Relaxed point defects in ZnTi4N3 (P63/mmc)

Each is one defect in a periodic cell, named by the atoms that it adds and removes. Nearby atoms may have rearranged, and its site needn't be the most stable one. Unless it was free, the lattice is the bulk crystal's, which may come from another functional.

Co in place of one Zn atom (CoN54Ti72Zn17, net moment 0.8 μB), relaxed in r2SCAN:
144
Lattice="-8.9784 0 0 4.4892 -7.7755 0 0 0 23.1327" pbc="T T T"
N -4.488 -7.774 0.011
N -1.497 -7.773 0.01
N 1.5 -7.773 0.009
N -5.983 -5.183 0.011
N -2.992 -5.183 0.01
N 0.002 -5.182 0.01
N -7.481 -2.591 0.01
N -4.488 -2.594 0.01
N -1.494 -2.591 0.01
Ti -4.489 -0.864 1.25
Ti -4.489 -6.047 1.262
Ti -1.492 -6.042 1.257
Ti 1.497 -6.041 1.259
Ti -5.989 -3.455 1.258
Ti -2.985 -3.454 1.258
Ti -0.001 -3.456 1.259
Ti -7.483 -0.867 1.258
Ti -1.49 -0.866 1.259
N -2.995 -6.912 2.474
N 0 -6.909 2.471
N 2.999 -6.908 2.474
N -4.49 -4.321 2.474
N -1.499 -4.321 2.481
N 1.505 -4.324 2.481
N -5.983 -1.726 2.472
N -2.991 -1.729 2.471
N 0 -1.719 2.481
Ti -4.49 -7.75 3.633
Ti -1.496 -7.774 3.585
Ti 1.499 -7.774 3.572
Ti -5.964 -5.197 3.633
Ti -3.011 -5.194 3.619
Ti 0.001 -5.183 3.594
Ti -7.48 -2.591 3.581
Ti -4.488 -2.592 3.584
Ti -1.495 -2.591 3.594
Zn -1.547 -6.066 5.784
Zn 1.501 -6.116 5.784
Co -4.44 -6.02 5.784
Zn -3.036 -3.491 5.784
Zn -5.97 -3.424 5.784
Zn 0.032 -3.438 5.784
Zn -7.448 -0.866 5.784
Zn -4.468 -0.853 5.784
Zn -1.553 -0.824 5.784
Ti -4.489 -7.75 7.935
Ti -5.963 -5.196 7.934
Ti -3.01 -5.194 7.949
Ti -1.495 -7.774 7.983
Ti 1.5 -7.773 7.996
Ti 0.002 -5.182 7.974
Ti -7.48 -2.591 7.987
Ti -4.487 -2.592 7.983
Ti -1.494 -2.591 7.974
N -2.994 -6.912 9.093
N 0.001 -6.909 9.096
N 2.999 -6.908 9.094
N -4.49 -4.321 9.093
N -1.499 -4.321 9.086
N 1.505 -4.324 9.086
N -5.982 -1.726 9.095
N -2.99 -1.729 9.096
N 0.001 -1.718 9.086
Ti -4.488 -6.047 10.305
Ti -1.491 -6.042 10.31
Ti 1.498 -6.041 10.309
Ti -5.988 -3.455 10.309
Ti -2.985 -3.454 10.31
Ti 0 -3.456 10.309
Ti -7.482 -0.867 10.309
Ti -4.488 -0.864 10.318
Ti -1.49 -0.866 10.309
N -4.487 -7.773 11.557
N -1.497 -7.773 11.558
N 1.501 -7.773 11.558
N -5.983 -5.183 11.557
N -2.991 -5.183 11.557
N 0.002 -5.182 11.557
N -7.48 -2.591 11.557
N -4.487 -2.593 11.558
N -1.494 -2.591 11.557
Ti -2.991 -6.91 12.807
Ti 0.002 -6.91 12.81
Ti 2.995 -6.91 12.809
Ti -4.487 -4.319 12.807
Ti -1.495 -4.319 12.809
Ti 1.5 -4.319 12.808
Ti -5.983 -1.726 12.811
Ti -2.991 -1.727 12.81
Ti 0.002 -1.726 12.808
N -4.487 -6.046 14.026
N -1.494 -6.046 14.027
N 1.499 -6.046 14.027
N -5.983 -3.455 14.027
N -2.991 -3.455 14.027
N 0.002 -3.455 14.026
N -7.48 -0.863 14.027
N -4.487 -0.863 14.029
N -1.494 -0.863 14.027
Ti -1.495 -7.774 15.14
Ti 1.499 -7.774 15.139
Ti -5.984 -5.182 15.143
Ti -2.99 -5.182 15.142
Ti 0.002 -5.182 15.141
Ti -7.481 -2.591 15.14
Ti -4.487 -2.591 15.14
Ti -1.493 -2.591 15.141
Ti -8.976 0.001 15.143
Zn -2.989 -6.909 17.35
Zn 0.004 -6.913 17.35
Zn 2.99 -6.913 17.35
Zn -4.485 -4.318 17.35
Zn -1.496 -4.32 17.35
Zn 1.497 -4.315 17.35
Zn -5.986 -1.728 17.35
Zn -2.992 -1.724 17.35
Zn 0.004 -1.729 17.35
Ti -1.495 -7.775 19.561
Ti 1.498 -7.775 19.561
Ti -5.984 -5.183 19.557
Ti -2.991 -5.183 19.559
Ti 0.002 -5.182 19.559
Ti -4.488 -2.591 19.561
Ti -1.494 -2.591 19.559
Ti 1.497 -2.592 19.56
Ti -8.977 0 19.557
N -4.488 -6.047 20.674
N -1.495 -6.047 20.673
N 1.498 -6.046 20.673
N -5.984 -3.455 20.673
N -2.991 -3.455 20.673
N 0.001 -3.455 20.674
N -7.481 -0.863 20.673
N -4.488 -0.863 20.672
N -1.495 -0.863 20.673
Ti -2.992 -6.911 21.893
Ti 0.001 -6.911 21.89
Ti 2.995 -6.911 21.892
Ti -4.488 -4.319 21.893
Ti -1.496 -4.319 21.891
Ti 1.499 -4.319 21.892
Ti -5.984 -1.727 21.89
Ti -2.991 -1.727 21.89
Ti 0.001 -1.726 21.892

Co in place of one Ti atom (CoN54Ti71Zn18, net moment 0.9 μB), relaxed in r2SCAN:
144
Lattice="-8.9784 0 0 4.4892 -7.7755 0 0 0 23.1327" pbc="T T T"
N -5.981 -5.189 0.013
N -2.997 -5.189 0.013
N 0 -5.184 0.007
N -7.485 -2.585 0.013
N -4.489 -2.592 0.007
N -1.494 -2.585 0.013
N -5.993 -0.001 0.013
N -2.986 -0.001 0.013
N 0 0 0.015
Ti -1.473 -6.034 1.235
Ti 1.473 -6.034 1.235
Ti 0 -3.483 1.235
Ti -4.489 -6.061 1.268
Ti -5.99 -3.458 1.26
Ti -2.988 -3.458 1.26
Ti -7.494 -0.857 1.268
Ti -4.489 -0.859 1.26
Ti -1.485 -0.857 1.268
N -2.983 -6.906 2.464
N 0 -6.913 2.478
N 2.983 -6.906 2.464
N -4.489 -4.336 2.479
N -1.498 -4.319 2.478
N 1.498 -4.319 2.478
N -6 -1.72 2.479
N -2.978 -1.72 2.479
N 0 -1.739 2.464
Ti -1.518 -7.761 3.587
Ti 1.518 -7.761 3.587
Ti -2.992 -5.21 3.587
Ti 0 -5.184 3.573
Ti 2.992 -5.21 3.587
Ti -4.489 -2.592 3.556
Ti -1.473 -2.58 3.587
Ti 1.473 -2.58 3.587
Co 0 0 3.569
Zn -4.489 -6.164 5.76
Zn -1.427 -6.008 5.783
Zn 1.427 -6.008 5.783
Zn 0 -3.536 5.783
Zn -5.931 -3.424 5.78
Zn -3.048 -3.424 5.78
Zn -4.489 -0.927 5.78
Zn -7.583 -0.806 5.76
Zn -1.396 -0.806 5.76
Ti -2.995 -5.187 7.957
Ti 0 -5.184 7.999
Ti 2.995 -5.187 7.957
Ti -4.489 -2.592 8.001
Ti -1.494 -2.588 7.957
Ti 1.494 -2.588 7.957
Ti -5.99 0 7.957
Ti -2.989 0 7.957
Ti 0 0 8.032
N -2.988 -6.909 9.101
N 0 -6.917 9.089
N 2.988 -6.909 9.101
N -4.489 -4.325 9.09
N -1.501 -4.317 9.089
N 1.501 -4.317 9.089
N -5.99 -1.725 9.09
N -2.989 -1.725 9.09
N 0 -1.733 9.101
Ti -4.489 -6.039 10.316
Ti -1.5 -6.049 10.308
Ti 1.5 -6.049 10.308
Ti -5.988 -3.457 10.307
Ti -2.99 -3.457 10.307
Ti 0 -3.452 10.308
Ti -7.475 -0.868 10.316
Ti -4.489 -0.861 10.307
Ti -1.504 -0.868 10.316
N -2.992 -5.183 11.559
N 0 -5.184 11.56
N 2.992 -5.183 11.559
N -4.489 -2.592 11.56
N -1.497 -2.593 11.559
N 1.497 -2.593 11.559
N -5.984 0.001 11.559
N -2.994 0.001 11.559
N 0 0 11.564
Ti -2.992 -6.911 12.813
Ti 0 -6.913 12.81
Ti 2.992 -6.911 12.813
Ti -4.489 -4.32 12.812
Ti -1.497 -4.319 12.81
Ti 1.497 -4.319 12.81
Ti -5.986 -1.728 12.812
Ti -2.993 -1.728 12.812
Ti 0 -1.729 12.813
N -4.489 -6.048 14.029
N -1.496 -6.047 14.028
N 1.496 -6.047 14.028
N -5.985 -3.456 14.029
N -2.993 -3.456 14.029
N 0 -3.456 14.028
N -7.482 -0.864 14.029
N -4.489 -0.864 14.029
N -1.496 -0.864 14.029
Ti -2.992 -5.183 15.144
Ti 0 -5.184 15.142
Ti 2.992 -5.183 15.144
Ti -4.489 -2.592 15.142
Ti -1.496 -2.592 15.144
Ti 1.496 -2.592 15.144
Ti -5.985 0 15.144
Ti -2.993 0 15.144
Ti 0 0 15.143
Zn -2.993 -6.911 17.351
Zn 0 -6.908 17.352
Zn 2.993 -6.911 17.351
Zn -4.489 -4.317 17.353
Zn -1.494 -4.321 17.352
Zn 1.494 -4.321 17.352
Zn -5.984 -1.729 17.353
Zn -2.995 -1.729 17.353
Zn 0 -1.728 17.351
Ti -1.496 -7.772 19.562
Ti 1.496 -7.772 19.562
Ti -2.99 -5.185 19.562
Ti 0 -5.184 19.559
Ti 2.99 -5.185 19.562
Ti -4.489 -2.592 19.564
Ti -1.494 -2.594 19.562
Ti 1.494 -2.594 19.562
Ti 0 0 19.554
N -4.489 -6.047 20.676
N -1.499 -6.049 20.672
N 1.499 -6.049 20.672
N -5.984 -3.455 20.672
N -2.994 -3.455 20.672
N 0 -3.453 20.672
N -7.482 -0.864 20.676
N -4.489 -0.865 20.672
N -1.497 -0.864 20.676
Ti -3 -6.916 21.9
Ti 0 -6.918 21.888
Ti 3 -6.916 21.9
Ti -4.489 -4.32 21.889
Ti -1.502 -4.316 21.888
Ti 1.502 -4.316 21.888
Ti -5.985 -1.728 21.889
Ti -2.993 -1.728 21.889
Ti 0 -1.719 21.9

Co in place of one N atom (CoN53Ti72Zn18, net moment 0.8 μB), relaxed in r2SCAN:
144
Lattice="-8.9784 0 0 4.4892 -7.7755 0 0 0 23.1327" pbc="T T T"
Ti -4.487 -6.046 1.235
Ti -1.496 -6.045 1.24
Ti 1.501 -6.044 1.235
Ti -5.984 -3.457 1.24
Ti -2.989 -3.457 1.235
Ti 0.002 -3.455 1.236
Ti -7.483 -0.862 1.235
Ti -4.487 -0.863 1.249
Ti -1.492 -0.862 1.24
N -2.992 -6.909 2.452
N 0.003 -6.908 2.454
N 2.996 -6.91 2.452
N -4.487 -4.32 2.452
N -1.494 -4.318 2.452
N 1.498 -4.319 2.452
N -5.985 -1.727 2.454
N -2.989 -1.728 2.454
N 0.002 -1.727 2.452
Ti -4.486 -7.774 3.566
Ti -1.496 -7.774 3.564
Ti 1.5 -7.773 3.564
Ti -5.983 -5.183 3.566
Ti -2.991 -5.182 3.566
Ti 0.003 -5.182 3.566
Ti -7.481 -2.591 3.566
Ti -4.486 -2.592 3.564
Ti -1.493 -2.591 3.566
Zn -1.495 -6.05 5.764
Zn -4.487 -6.047 5.762
Zn 1.496 -6.05 5.764
Zn -5.981 -3.453 5.764
Zn -2.993 -3.451 5.764
Zn 0.002 -3.455 5.772
Zn -7.476 -0.863 5.764
Zn -4.487 -0.863 5.758
Zn -1.497 -0.861 5.764
Ti -4.488 -7.771 7.962
Ti -5.981 -5.185 7.962
Ti -2.995 -5.185 7.962
Ti 0.001 -5.192 7.969
Ti -7.473 -2.587 7.969
Ti -4.488 -2.587 7.958
Ti -1.503 -2.586 7.969
Ti -5.981 -0.001 7.958
Ti -2.995 -0.001 7.958
N -2.993 -6.91 9.068
N 0.002 -6.911 9.075
N 2.996 -6.91 9.068
N -4.488 -4.321 9.068
N -1.488 -4.315 9.069
N 1.491 -4.315 9.069
N -5.984 -1.727 9.075
N -2.992 -1.727 9.075
N 0.002 -1.735 9.069
Ti -4.488 -6.047 10.314
Ti -1.503 -6.036 10.286
Ti 1.506 -6.037 10.286
Ti -5.989 -3.467 10.286
Ti -2.987 -3.468 10.286
Ti 0.001 -3.455 10.297
Ti -7.494 -0.861 10.286
Ti -4.488 -0.863 10.301
Ti -1.482 -0.861 10.286
N -4.489 -7.769 11.548
N -1.498 -7.772 11.532
N 1.502 -7.774 11.532
N -5.979 -5.185 11.549
N -2.996 -5.187 11.548
N 0.003 -5.177 11.539
N -4.489 -2.595 11.532
N -1.491 -2.595 11.539
N 1.492 -2.593 11.539
Ti -2.934 -6.948 12.72
Ti 2.934 -6.942 12.72
Ti -4.484 -4.251 12.72
Ti 0 -6.891 12.779
Ti -1.514 -4.333 12.805
Ti 1.519 -4.328 12.805
Ti -6.001 -1.738 12.779
Ti -2.973 -1.736 12.779
Ti -0.002 -1.704 12.805
N -1.501 -6.044 14.003
N 1.519 -6.037 13.991
N -5.984 -3.461 14.003
N -2.993 -3.479 13.992
N 0.001 -3.455 14.011
N -4.488 -0.863 13.969
N -1.49 -0.86 14.003
N -7.5 -0.85 13.991
Ti 1.493 -7.768 15.059
Ti 0.023 -5.196 15.118
Ti -7.48 -2.566 15.118
Ti -4.479 -2.59 15.059
Ti -1.517 -2.603 15.118
Ti -5.988 -0.007 15.058
Ti -5.992 -5.16 15.207
Ti -2.967 -5.188 15.207
Ti -0.014 -0.018 15.207
Co -4.489 -6.048 16.964
Zn -0.186 -6.967 17.324
Zn -1.365 -4.321 17.32
Zn 1.434 -4.204 17.32
Zn -5.842 -1.858 17.324
Zn -0.065 -1.839 17.32
Zn -2.95 -1.538 17.324
Zn -2.765 -7.557 17.382
Zn 2.316 -6.778 17.382
Zn -4.042 -3.8 17.382
Ti 4.463 -7.757 19.479
Ti -5.955 -5.166 19.479
Ti -2.991 -5.216 19.479
Ti 0.027 -5.196 19.524
Ti -7.48 -2.563 19.524
Ti -1.518 -2.605 19.524
Ti -4.479 -2.562 19.612
Ti -5.962 -0.02 19.612
Ti -3.02 -0.006 19.612
N -4.487 -6.046 20.638
N 0.002 -3.455 20.636
N -1.49 -6.045 20.652
N 1.516 -6.033 20.663
N -5.987 -3.452 20.652
N -2.987 -3.477 20.663
N -7.5 -0.854 20.663
N -4.487 -0.863 20.718
N -1.495 -0.867 20.652
Ti -2.996 -6.906 21.861
Ti 0 -6.907 21.899
Ti 3.002 -6.908 21.861
Ti -4.488 -4.326 21.861
Ti -1.495 -4.326 21.857
Ti 1.506 -4.316 21.857
Ti -5.985 -1.73 21.899
Ti -2.987 -1.727 21.899
Ti -0.004 -1.722 21.857
N -4.488 -7.774 23.113
N -1.5 -7.77 23.128
N 1.505 -7.772 23.128
N -5.982 -5.182 23.113
N -2.99 -5.184 23.113
N 0.004 -5.174 23.118
N -4.488 -2.598 23.128
N -1.488 -2.596 23.118
N 1.491 -2.593 23.118

Ni in place of one Zn atom (N54NiTi72Zn17), relaxed in r2SCAN:
144
Lattice="-8.9784 0 0 4.4892 -7.7755 0 0 0 23.1327" pbc="T T T"
N -1.499 -7.774 0.009
N 1.499 -7.774 0.009
N -2.993 -5.184 0.011
N 0 -5.181 0.012
N 2.993 -5.184 0.011
N -4.489 -2.595 0.009
N -1.494 -2.593 0.012
N 1.494 -2.593 0.012
N 0 0.001 0.011
Ti -4.489 -0.864 1.248
Ti -4.489 -6.048 1.267
Ti -1.494 -6.043 1.258
Ti 1.494 -6.043 1.258
Ti -5.991 -3.456 1.258
Ti -2.988 -3.456 1.258
Ti 0 -3.456 1.267
Ti -7.484 -0.868 1.258
Ti -1.494 -0.868 1.258
N -2.995 -6.91 2.475
N 0 -6.91 2.47
N 2.995 -6.91 2.475
N -4.489 -4.322 2.475
N -1.502 -4.323 2.487
N 1.502 -4.323 2.487
N -5.987 -1.729 2.47
N -2.991 -1.729 2.47
N 0 -1.722 2.487
Ti -4.489 -7.754 3.624
Ti -5.967 -5.195 3.624
Ti -3.012 -5.195 3.624
Ti 0 -5.188 3.6
Ti -7.478 -2.59 3.6
Ti -4.489 -2.592 3.573
Ti -1.5 -2.59 3.6
Ti -5.986 0 3.573
Ti -2.992 0 3.573
Zn -1.546 -6.113 5.783
Zn 1.546 -6.113 5.783
Ni -4.489 -6.048 5.783
Zn -5.904 -3.466 5.783
Zn -3.074 -3.466 5.783
Zn 0 -3.456 5.783
Zn -4.489 -0.864 5.783
Zn -7.45 -0.788 5.783
Zn -1.528 -0.788 5.783
Ti -4.489 -7.754 7.943
Ti -5.967 -5.195 7.943
Ti -3.012 -5.195 7.943
Ti 0 -5.188 7.966
Ti -7.478 -2.59 7.966
Ti -4.489 -2.592 7.993
Ti -1.5 -2.59 7.966
Ti -5.986 0 7.993
Ti -2.992 0 7.993
N -2.995 -6.91 9.091
N 0 -6.91 9.097
N 2.995 -6.91 9.091
N -4.489 -4.322 9.091
N -1.502 -4.323 9.079
N 1.502 -4.323 9.079
N -5.987 -1.729 9.097
N -2.991 -1.729 9.097
N 0 -1.722 9.079
Ti -4.489 -6.048 10.3
Ti -1.494 -6.043 10.308
Ti 1.494 -6.043 10.308
Ti -5.991 -3.456 10.308
Ti -2.988 -3.456 10.308
Ti 0 -3.456 10.299
Ti -7.484 -0.868 10.308
Ti -4.489 -0.864 10.318
Ti -1.494 -0.868 10.308
N -1.499 -7.774 11.558
N 1.499 -7.774 11.558
N -2.993 -5.184 11.555
N 0 -5.181 11.554
N 2.993 -5.184 11.555
N -4.489 -2.595 11.558
N -1.494 -2.593 11.554
N 1.494 -2.593 11.554
N 0 0.001 11.555
Ti -2.994 -6.911 12.806
Ti 0 -6.912 12.808
Ti 2.994 -6.911 12.806
Ti -4.489 -4.321 12.806
Ti -1.496 -4.32 12.806
Ti 1.496 -4.32 12.806
Ti -5.986 -1.728 12.808
Ti -2.993 -1.728 12.808
Ti 0 -1.728 12.806
N -4.489 -6.048 14.025
N -1.496 -6.047 14.025
N 1.496 -6.047 14.025
N -5.986 -3.456 14.025
N -2.993 -3.456 14.025
N 0 -3.456 14.024
N -7.482 -0.864 14.025
N -4.489 -0.864 14.027
N -1.496 -0.864 14.025
Ti -2.992 -5.183 15.14
Ti 0 -5.182 15.14
Ti 2.992 -5.183 15.14
Ti -4.489 -2.592 15.138
Ti -1.495 -2.592 15.14
Ti 1.495 -2.592 15.14
Ti -5.986 0 15.138
Ti -2.993 0 15.138
Ti 0 0 15.14
Zn -2.992 -6.912 17.35
Zn 0 -6.912 17.35
Zn 2.992 -6.912 17.35
Zn -4.489 -4.318 17.35
Zn -1.499 -4.321 17.35
Zn 1.499 -4.321 17.35
Zn -5.985 -1.728 17.35
Zn -2.993 -1.728 17.35
Zn 0 -1.725 17.35
Ti -2.992 -5.183 19.559
Ti 0 -5.182 19.559
Ti 2.992 -5.183 19.559
Ti -4.489 -2.592 19.561
Ti -1.495 -2.592 19.559
Ti 1.495 -2.592 19.559
Ti -5.986 0 19.561
Ti -2.993 0 19.561
Ti 0 0 19.559
N -4.489 -6.048 20.674
N -1.496 -6.047 20.674
N 1.496 -6.047 20.674
N -5.986 -3.456 20.674
N -2.993 -3.456 20.674
N 0 -3.456 20.675
N -7.482 -0.864 20.674
N -4.489 -0.864 20.672
N -1.496 -0.864 20.674
Ti -2.994 -6.911 21.893
Ti 0 -6.912 21.891
Ti 2.994 -6.911 21.893
Ti -4.489 -4.321 21.893
Ti -1.496 -4.32 21.893
Ti 1.496 -4.32 21.893
Ti -5.986 -1.728 21.891
Ti -2.993 -1.728 21.891
Ti 0 -1.728 21.893

Ni in place of one Ti atom (N54NiTi71Zn18), relaxed in r2SCAN:
144
Lattice="-8.9784 0 0 4.4892 -7.7755 0 0 0 23.1327" pbc="T T T"
N -5.98 -5.19 0.017
N -2.996 -5.19 0.014
N 0.001 -5.183 0.001
N -7.485 -2.585 0.014
N -4.488 -2.591 0.006
N -1.492 -2.584 0.017
N -8.978 0.001 0.015
N -5.993 0 0.017
N -2.984 0.001 0.014
Ti -1.461 -6.036 1.231
Ti 1.47 -6.023 1.231
Ti -0.006 -3.491 1.231
Ti -4.495 -6.062 1.275
Ti -5.987 -3.465 1.261
Ti -2.982 -3.452 1.261
Ti -7.491 -0.851 1.275
Ti -4.496 -0.856 1.261
Ti -1.48 -0.861 1.275
N -2.976 -6.915 2.477
N -0.007 -6.915 2.475
N 2.989 -6.895 2.477
N -4.495 -4.339 2.479
N -1.495 -4.31 2.475
N 1.505 -4.324 2.475
N -5.998 -1.712 2.478
N -2.972 -1.723 2.478
N -0.011 -1.739 2.477
Ti 1.514 -7.755 3.548
Ti -2.983 -5.207 3.548
Ti -4.488 -2.591 3.541
Ti 1.472 -2.586 3.548
Ti -1.513 -7.755 3.63
Ti 0.001 -5.183 3.569
Ti 2.985 -5.209 3.63
Ti -1.469 -2.586 3.63
Ni -8.978 0.001 3.61
Zn -4.248 -6.224 5.774
Zn 1.288 -6.152 5.781
Zn -1.481 -5.812 5.781
Zn -3.231 -3.599 5.775
Zn 0.198 -3.584 5.781
Zn -5.989 -3.174 5.775
Zn -7.754 -0.981 5.774
Zn -4.242 -0.999 5.775
Zn -1.46 -0.566 5.774
Ti -5.979 -5.185 7.901
Ti -1.494 -2.586 7.901
Ti -5.987 -0.001 7.901
Ti -4.487 -7.774 8.043
Ti 1.502 -7.771 7.996
Ti -2.989 -5.187 7.996
Ti 0.003 -5.182 8.004
Ti -4.487 -2.59 8.009
Ti 1.495 -2.589 7.996
N -2.977 -6.915 9.1
N -0.005 -6.918 9.09
N 2.993 -6.896 9.1
N -4.493 -4.326 9.091
N -1.497 -4.308 9.09
N 1.509 -4.321 9.09
N -5.986 -1.717 9.091
N -2.98 -1.728 9.091
N -0.008 -1.735 9.1
Ti -1.495 -6.055 10.307
Ti -4.492 -6.037 10.316
Ti 1.508 -6.042 10.307
Ti -5.982 -3.464 10.306
Ti -2.982 -3.449 10.306
Ti -0.005 -3.449 10.307
Ti -7.468 -0.862 10.316
Ti -4.495 -0.858 10.306
Ti -1.499 -0.872 10.316
N -4.486 -7.774 11.565
N -1.492 -7.774 11.556
N 1.498 -7.773 11.559
N -5.984 -5.181 11.556
N -2.989 -5.181 11.559
N 0.003 -5.182 11.561
N -7.479 -2.592 11.559
N -4.486 -2.59 11.561
N -1.494 -2.592 11.556
Ti -2.996 -6.915 12.81
Ti 0.003 -6.903 12.807
Ti 3.002 -6.913 12.81
Ti -4.487 -4.31 12.808
Ti -1.488 -4.322 12.807
Ti 1.493 -4.322 12.807
Ti -5.975 -1.73 12.808
Ti -2.997 -1.731 12.808
Ti 0.002 -1.719 12.81
N -4.486 -6.058 14.025
N -1.483 -6.04 14.024
N 1.488 -6.04 14.024
N 0.003 -3.467 14.024
N -5.972 -3.448 14.025
N -3.001 -3.449 14.025
N -7.49 -0.857 14.025
N -4.486 -0.875 14.025
N -1.484 -0.856 14.025
Ti -1.493 -7.774 15.115
Ti 1.498 -7.774 15.113
Ti -5.983 -5.182 15.115
Ti -2.99 -5.182 15.113
Ti -7.479 -2.591 15.113
Ti -1.494 -2.591 15.115
Ti -4.486 -7.774 15.206
Ti 0.003 -5.182 15.206
Ti -4.487 -2.59 15.205
Zn 0.002 -7.231 17.353
Zn -2.715 -6.75 17.353
Zn 2.718 -6.752 17.353
Zn -4.487 -4.636 17.353
Zn -1.772 -4.159 17.353
Zn 1.775 -4.158 17.353
Zn 0.003 -2.045 17.353
Zn -6.259 -1.569 17.353
Zn -2.716 -1.568 17.353
Ti 0.001 -5.183 19.483
Ti -4.488 -2.591 19.499
Ti -8.978 0.001 19.494
Ti -1.494 -7.772 19.592
Ti 1.497 -7.773 19.594
Ti -2.99 -5.184 19.594
Ti 2.991 -5.184 19.592
Ti -1.494 -2.594 19.592
Ti 1.496 -2.593 19.594
N -4.488 -6.059 20.683
N -1.488 -6.042 20.675
N 1.49 -6.043 20.675
N 0.001 -3.464 20.675
N -5.974 -3.449 20.678
N -3.003 -3.449 20.678
N -7.492 -0.858 20.683
N -4.488 -0.876 20.678
N -1.485 -0.857 20.683
Ti -3.007 -6.921 21.905
Ti 0.001 -6.904 21.892
Ti 3.009 -6.919 21.905
Ti -4.489 -4.311 21.893
Ti -1.49 -4.323 21.892
Ti 1.491 -4.323 21.892
Ti -5.977 -1.731 21.893
Ti -2.999 -1.732 21.893
Ti 0 -1.71 21.905

Ni in place of one N atom (N53NiTi72Zn18), relaxed in r2SCAN:
144
Lattice="-8.9784 0 0 4.4892 -7.7755 0 0 0 23.1327" pbc="T T T"
N -2.999 -5.187 0.014
N -0.004 -5.186 0.015
N 2.989 -5.187 0.013
N -4.494 -2.594 0.014
N -1.5 -2.594 0.015
N 1.492 -2.594 0.011
N -5.99 -0.003 0.014
N -2.996 -0.002 0.012
N -0.005 -0.002 0.013
Ti 1.493 -6.06 1.259
Ti -4.484 -6.045 1.259
Ti -1.509 -6.044 1.26
Ti -5.998 -3.453 1.259
Ti -2.997 -3.468 1.26
Ti 0.006 -3.452 1.26
Ti -7.486 -0.876 1.259
Ti -4.483 -0.861 1.26
Ti -1.509 -0.861 1.259
N -2.996 -6.903 2.473
N 0.006 -6.918 2.474
N 2.981 -6.919 2.473
N -4.483 -4.327 2.473
N -1.509 -4.327 2.474
N 1.493 -4.312 2.474
N -5.997 -1.735 2.473
N -2.995 -1.719 2.474
N 0.006 -1.734 2.474
Ti -0.003 -5.185 3.557
Ti 2.99 -5.185 3.557
Ti -4.492 -2.594 3.556
Ti -1.499 -2.593 3.557
Ti -5.989 -0.002 3.556
Ti -0.003 -0.002 3.557
Ti -2.996 -5.185 3.654
Ti 1.493 -2.593 3.652
Ti -2.995 -0.001 3.654
Zn -4.736 -6.19 5.775
Zn -1.247 -6.193 5.779
Zn 1.498 -5.765 5.778
Zn -5.738 -3.597 5.778
Zn -0.241 -3.595 5.78
Zn -2.994 -3.167 5.779
Zn -4.736 -1.007 5.775
Zn -1.251 -1.004 5.778
Zn -7.48 -0.578 5.778
Ti 1.498 -7.775 7.898
Ti -2.994 -5.184 7.904
Ti -7.472 -2.586 7.904
Ti -4.485 -7.767 7.998
Ti -5.976 -5.185 7.998
Ti 0.003 -5.188 8
Ti -4.486 -2.587 8
Ti -1.498 -2.587 8
Ti -5.979 0 8
N -2.988 -6.896 9.075
N 0.015 -6.914 9.079
N 2.989 -6.914 9.077
N -4.473 -4.324 9.075
N -1.494 -4.319 9.075
N 1.496 -4.303 9.076
N -5.991 -1.731 9.08
N -2.988 -1.714 9.079
N 0.014 -1.737 9.076
Ti -4.476 -6.04 10.33
Ti -1.502 -6.028 10.293
Ti 1.507 -6.048 10.287
Ti -5.993 -3.457 10.29
Ti -2.978 -3.471 10.293
Ti 0.013 -3.448 10.295
Ti -7.487 -0.87 10.29
Ti -4.474 -0.855 10.311
Ti -1.491 -0.855 10.287
N -4.484 -7.772 11.549
N -1.489 -7.772 11.536
N 1.499 -7.774 11.541
N -5.98 -5.181 11.55
N 0.005 -5.182 11.534
N -7.474 -2.587 11.53
N -4.482 -2.588 11.536
N -1.492 -2.589 11.534
N -2.987 -5.18 11.557
Ti -2.931 -6.922 12.728
Ti 2.948 -6.938 12.733
Ti -4.467 -4.262 12.728
Ti 0.011 -6.895 12.796
Ti -1.505 -4.325 12.796
Ti 1.504 -4.304 12.771
Ti -6.002 -1.738 12.797
Ti -2.973 -1.726 12.796
Ti 0.017 -1.73 12.771
N 1.482 -6.058 13.986
N -1.48 -6.025 14.008
N -2.965 -3.454 14.008
N -6 -3.42 13.982
N 0.021 -3.444 13.989
N -7.458 -0.894 13.982
N -4.471 -0.854 14.012
N -1.512 -0.871 13.986
Ni -4.435 -6.017 14.484
Ti -1.506 -7.756 15.068
Ti 0.02 -5.156 15.097
Ti -4.477 -2.61 15.068
Ti -1.462 -2.589 15.097
Ti 1.518 -7.763 15.172
Ti 2.761 -5.023 15.163
Ti 0.023 -0.281 15.163
Ti 1.48 -2.602 15.254
Ti -2.723 -5.028 15.392
Zn -0.444 -6.652 17.336
Zn 3.421 -6.664 17.321
Zn -2.99 -2.242 17.336
Zn -5.53 -1.465 17.336
Zn -2.983 -7.469 17.385
Zn 1.466 -4.777 17.423
Zn -4.967 -4.032 17.385
Zn -1.009 -4.038 17.388
Zn -0.411 -1.526 17.423
Ti -3 -5.188 19.465
Ti 1.49 -2.596 19.469
Ti -2.997 -0.002 19.465
Ti -0.012 -5.19 19.627
Ti 2.99 -5.187 19.603
Ti -4.493 -2.59 19.617
Ti -1.508 -2.599 19.627
Ti -5.986 -0.004 19.617
Ti -0.004 0 19.603
N 1.492 -6.064 20.69
N -4.481 -6.043 20.683
N -1.519 -6.044 20.692
N -6.003 -3.453 20.69
N -3.001 -3.477 20.692
N 0.007 -3.452 20.699
N -7.489 -0.88 20.69
N -4.477 -0.857 20.691
N -1.513 -0.859 20.69
Ti -2.998 -6.9 21.9
Ti 0.007 -6.923 21.905
Ti 2.976 -6.921 21.899
Ti -4.482 -4.33 21.9
Ti -1.517 -4.331 21.908
Ti 1.494 -4.309 21.902
Ti -6.003 -1.738 21.903
Ti -2.999 -1.716 21.905
Ti 0.008 -1.735 21.902
